Relaxed point defects in Cd4Te3Se (Pmm2)

Each is one defect in a periodic cell, named by the atoms that it adds and removes. Nearby atoms may have rearranged, and its site needn't be the most stable one. Unless it was free, the lattice is the bulk crystal's, which may come from another functional.

One interstitial Cd atom (Cd49Se12Te36, charge +2), relaxed in r2SCAN+rVV10:
97
Lattice="0 9.0836 -12.7877 0 -9.0836 -12.7877 -13.615 9.0836 0" pbc="T T T"
Se -6.824 4.555 -23.925
Cd -6.805 2.364 -22.409
Cd -2.271 2.362 -22.413
Cd -11.349 6.704 -22.396
Cd -6.813 6.707 -22.362
Te -0.016 -2.388 -20.741
Te -4.537 2.387 -20.748
Te -0.017 2.389 -20.737
Te -9.092 6.753 -20.729
Cd -4.538 -0.004 -19.356
Cd -13.398 9.083 -19.365
Cd -9.078 9.086 -19.181
Cd -13.593 4.512 -18.963
Cd -9.101 4.576 -18.965
Cd -4.54 4.568 -18.965
Cd -13.592 13.66 -18.963
Te -6.859 -0.002 -17.581
Te -2.217 -0.001 -17.579
Se -6.813 4.576 -17.563
Se -2.266 4.575 -17.563
Se -11.346 4.544 -17.529
Te -11.342 9.086 -17.494
Te -6.81 9.083 -17.526
Cd -2.153 -2.47 -16.006
Cd -11.358 2.391 -15.987
Cd -6.918 2.472 -16.007
Cd -2.154 2.472 -16.006
Cd -11.333 6.695 -15.987
Cd -6.828 6.725 -15.99
Cd -2.254 6.724 -15.991
Cd -11.334 11.475 -15.986
Cd -4.537 -0.001 -15.917
Te -4.54 6.732 -14.354
Te -0.002 -6.742 -14.333
Te -4.536 -2.401 -14.34
Te -9.105 2.339 -14.308
Te -4.536 2.397 -14.338
Te -13.583 6.744 -14.304
Te -9.076 6.747 -14.327
Te -0.002 6.743 -14.333
Te -13.585 11.422 -14.304
Te -9.074 11.427 -14.33
Cd -9.107 -0.001 -12.77
Cd -13.588 9.083 -12.767
Cd -9.08 9.089 -12.798
Cd -4.541 9.083 -12.814
Cd -4.537 -0.003 -12.659
Cd -13.601 4.522 -12.574
Cd -9.091 4.561 -12.576
Cd -13.601 13.646 -12.576
Cd -9.091 13.608 -12.572
Cd -4.538 -4.703 -12.446
Cd -4.538 4.701 -12.445
Te -2.277 9.083 -11.152
Se -2.252 -4.528 -11.138
Te -11.371 0.004 -11.116
Te -6.84 0 -11.114
Te -2.238 0.001 -11.109
Se -11.346 4.543 -11.144
Se -6.825 4.529 -11.138
Se -2.251 4.527 -11.139
Te -11.324 9.087 -11.112
Te -6.801 9.085 -11.147
Se -11.347 13.627 -11.143
Cd -2.261 -2.378 -9.571
Cd -11.352 2.385 -9.605
Cd -6.815 2.377 -9.573
Cd -2.264 2.379 -9.568
Cd -11.343 6.703 -9.607
Cd -6.806 6.722 -9.623
Cd -2.271 6.721 -9.627
Cd -11.343 11.469 -9.603
Te -9.063 6.7 -7.951
Te -4.538 6.692 -7.964
Te -4.537 -2.337 -7.939
Te -9.093 2.334 -7.94
Te -4.543 2.336 -7.936
Te -13.597 6.753 -7.937
Te -13.598 11.417 -7.936
Te -9.062 11.472 -7.95
Cd -9.296 9.086 -6.574
Cd -4.541 -0.001 -6.391
Cd 0 0.002 -6.39
Cd -9.098 4.513 -6.178
Cd -4.537 4.517 -6.176
Se -6.811 4.508 -4.775
Se -2.265 4.51 -4.773
Te -2.272 -0.001 -4.738
Se -11.345 4.542 -4.743
Te -11.352 9.085 -4.705
Cd -6.825 2.36 -3.203
Cd -2.253 2.359 -3.204
Cd -6.919 6.612 -3.22
Cd -11.357 6.693 -3.201
Te -4.539 2.35 -1.567
Te -9.105 6.742 -1.52
Cd 0.001 0.001 -0.016

Te in place of one Cd atom (Cd47Se12Te37, charge +2), relaxed in r2SCAN+rVV10:
96
Lattice="0 9.0836 -12.7877 0 -9.0836 -12.7877 -13.615 9.0836 0" pbc="T T T"
Se -6.812 4.54 -23.924
Cd -6.826 2.384 -22.381
Cd -6.796 6.696 -22.383
Cd -2.269 2.481 -22.325
Cd -11.349 6.595 -22.319
Te -0.004 -2.337 -20.713
Te -4.551 2.333 -20.73
Te -0.003 2.333 -20.713
Te -9.067 6.746 -20.725
Cd -4.552 0 -19.172
Cd -0.003 -0.002 -19.159
Cd -9.07 9.082 -19.172
Cd -0.004 -4.557 -18.966
Cd -9.074 4.538 -18.962
Cd -4.546 4.541 -18.965
Cd -0.004 4.555 -18.968
Te -6.82 -0.003 -17.515
Te -2.279 -0.003 -17.524
Se -6.809 4.538 -17.541
Se -2.268 4.53 -17.538
Se -11.354 4.55 -17.538
Te -11.343 9.085 -17.523
Te -6.802 9.083 -17.515
Cd -2.292 -2.368 -15.99
Cd -11.262 2.372 -16.048
Cd -6.804 2.376 -15.999
Cd -2.293 2.364 -15.99
Cd -11.33 6.717 -15.992
Cd -6.819 6.703 -16.002
Cd -2.366 6.71 -16.05
Cd -11.332 11.449 -15.988
Te -0.009 -6.609 -14.38
Te -0.003 -2.338 -14.351
Te -0.008 6.609 -14.373
Te -4.55 -2.34 -14.332
Te -4.55 2.335 -14.331
Te -0.006 2.339 -14.349
Te -9.076 2.364 -14.323
Te -9.072 6.744 -14.332
Te -4.549 6.714 -14.322
Te -9.072 11.422 -14.332
Cd -8.978 -0.002 -12.875
Cd -4.646 9.084 -12.882
Cd -4.545 -0.003 -12.797
Cd -0.003 0 -12.777
Cd -9.074 9.083 -12.799
Cd -4.561 -4.513 -12.566
Cd -4.562 4.512 -12.567
Cd -9.063 4.568 -12.568
Cd -9.062 13.596 -12.566
Cd -0.004 -4.418 -12.482
Cd -0.002 4.416 -12.476
Se -2.287 -4.517 -11.143
Te -11.238 -0.004 -11.061
Te -6.809 -0.002 -11.111
Te -2.277 -0.001 -11.136
Se -6.812 4.541 -11.136
Se -2.288 4.513 -11.142
Se -11.336 4.564 -11.143
Te -11.342 9.08 -11.138
Te -6.809 9.083 -11.112
Te -2.376 9.083 -11.074
Se -11.334 13.595 -11.139
Cd -2.278 -2.351 -9.582
Cd -2.279 2.348 -9.58
Cd -6.795 2.384 -9.594
Cd -11.341 6.73 -9.583
Cd -6.827 6.699 -9.596
Cd -11.342 11.428 -9.58
Cd -11.349 2.48 -9.534
Cd -2.269 6.601 -9.539
Te -4.541 -2.348 -7.929
Te -0.002 -2.349 -7.942
Te -9.068 2.332 -7.938
Te -4.542 2.347 -7.927
Te -0.003 2.347 -7.94
Te -9.08 6.736 -7.927
Te -4.551 6.753 -7.944
Te -9.079 11.426 -7.926
Cd -4.552 -0.002 -6.405
Cd -0.002 -0.001 -6.426
Cd -9.073 9.081 -6.399
Cd -9.077 4.541 -6.176
Cd -4.547 4.546 -6.181
Se -6.811 4.542 -4.756
Se -2.27 4.552 -4.752
Te -2.262 -0.002 -4.745
Se -11.355 4.53 -4.749
Te -11.363 9.08 -4.739
Cd -2.369 2.372 -3.267
Cd -11.264 6.708 -3.258
Cd -6.819 2.38 -3.215
Cd -6.806 6.703 -3.213
Te -4.548 2.369 -1.536
Te -9.076 6.714 -1.534
Te 0.001 0.001 -0.01

One Cd vacancy (Cd47Se12Te36, charge -2), relaxed in r2SCAN+rVV10:
95
Lattice="0 9.0836 -12.7877 0 -9.0836 -12.7877 -13.615 9.0836 0" pbc="T T T"
Se -6.807 4.541 -23.954
Cd -2.266 2.217 -22.502
Cd -11.347 6.865 -22.501
Cd -6.793 2.373 -22.397
Cd -6.82 6.711 -22.399
Te 0 -2.338 -20.784
Te -4.5 2.348 -20.758
Te 0.001 2.338 -20.785
Te -9.112 6.735 -20.757
Cd 0 0.001 -19.252
Cd -4.534 0.001 -19.221
Cd -9.08 9.084 -19.221
Cd -0.001 -4.505 -18.997
Cd -9.099 4.542 -18.974
Cd -4.515 4.542 -18.975
Cd 0.001 4.505 -18.997
Se -6.807 4.54 -17.558
Te -6.805 -0.001 -17.545
Te -2.257 -0.002 -17.545
Se -11.363 4.525 -17.527
Se -2.252 4.557 -17.527
Te -11.358 9.086 -17.546
Te -6.81 9.084 -17.545
Cd -2.253 -2.375 -16.002
Cd -6.829 2.374 -15.987
Cd -2.254 2.374 -16.003
Cd -11.361 6.71 -16.005
Cd -6.786 6.708 -15.99
Cd -11.362 11.459 -16.001
Cd -11.502 2.393 -15.901
Cd -2.112 6.691 -15.902
Te -4.506 6.77 -14.351
Te -4.537 -2.356 -14.342
Te -9.109 2.312 -14.349
Te -4.537 2.354 -14.343
Te -0.001 2.381 -14.318
Te -13.614 6.703 -14.32
Te -9.077 6.729 -14.344
Te -9.078 11.439 -14.342
Te 0 -7.08 -14.157
Te 0 7.078 -14.157
Cd -4.553 -0.001 -12.812
Cd 0 0 -12.821
Cd -9.062 9.084 -12.813
Cd 0.001 -4.723 -12.709
Cd -9.221 -0.003 -12.71
Cd 0 4.723 -12.706
Cd -4.395 9.083 -12.709
Cd -4.512 -4.581 -12.585
Cd -9.102 4.503 -12.587
Cd -4.513 4.582 -12.587
Cd -9.101 13.665 -12.584
Te -11.632 -0.002 -11.354
Te -1.984 9.083 -11.354
Se -2.246 -4.589 -11.169
Te -6.842 -0.001 -11.159
Se -11.368 4.495 -11.169
Se -6.807 4.541 -11.167
Se -2.247 4.587 -11.169
Te -6.774 9.084 -11.158
Se -11.367 13.672 -11.168
Te -2.273 -0.002 -11.143
Te -11.342 9.085 -11.144
Cd -11.347 2.217 -9.715
Cd -2.267 6.865 -9.715
Cd -2.254 -2.424 -9.645
Cd -6.817 2.372 -9.61
Cd -2.252 2.422 -9.646
Cd -11.363 6.662 -9.647
Cd -6.798 6.711 -9.611
Cd -11.361 11.508 -9.645
Te -4.53 -2.342 -7.964
Te -9.113 2.345 -7.972
Te -4.526 2.346 -7.962
Te -9.088 6.738 -7.962
Te -4.502 6.738 -7.972
Te -9.085 11.426 -7.963
Te 0 -2.344 -7.948
Te 0.001 2.343 -7.948
Cd -4.501 0.002 -6.398
Cd 0.001 0 -6.373
Cd -9.113 9.082 -6.399
Cd -9.099 4.538 -6.186
Cd -4.516 4.547 -6.186
Se -6.807 4.541 -4.769
Te -2.266 -0.001 -4.703
Se -2.253 4.524 -4.738
Se -11.362 4.559 -4.738
Te -11.347 9.085 -4.702
Cd -6.787 2.374 -3.198
Cd -6.828 6.709 -3.2
Cd -2.114 2.39 -3.113
Cd -11.502 6.694 -3.115
Te -4.508 2.313 -1.561
Te -9.107 6.767 -1.563
